Relaxed surfaces of NiIn3 (P42/mnm)

Miller indices refer to the conventional cell with roughly a = 7.0 Å, c = 7.2 Å. A slab's termination, or an adsorbate's site, needn't be the most stable one. Unless it was free, the lattice is the bulk crystal's, which may come from another functional.

A (101) slab with H added as an adsorbate (HIn24Ni8), relaxed in r2SCAN with the first 19 atoms held:
33
Lattice="6.8099 0 0 0 9.9674 0 0 0 24.2854" pbc="T T F"
In 3.839 0.359 6.214
In 4.287 7.278 6.336
In 5.978 2.484 6.443
In 0.049 8.143 7.208
In 2.109 5.877 7.874
Ni 2.46 8.592 7.876
Ni 0.942 3.536 8.049
In 3.462 2.971 8.144
In 1.206 0.891 8.161
In 5.817 5.165 8.448
In 4.661 9.6 9.002
Ni 5.763 1.995 9.215
Ni 4.201 7.051 9.23
In 2.169 8.17 10.433
In 0.729 3.413 10.579
In 3.433 5.17 10.731
In 0.028 0.476 11.054
In 4.134 2.233 11.207
In 5.574 7.443 11.352
Ni 2.343 3.646 12.55
Ni 0.836 8.543 12.573
In 1.09 5.923 12.72
In 2.382 0.568 13.215
In 4.617 4.788 13.63
In 0.008 2.664 13.652
Ni 4.296 2.139 13.871
Ni 5.795 7.07 13.888
In 5.462 9.738 13.903
In 3.271 7.521 14.28
In 2.417 3.352 15.255
H 4.102 2.075 15.397
In 0.869 8.644 15.53
In 0.58 5.667 15.674
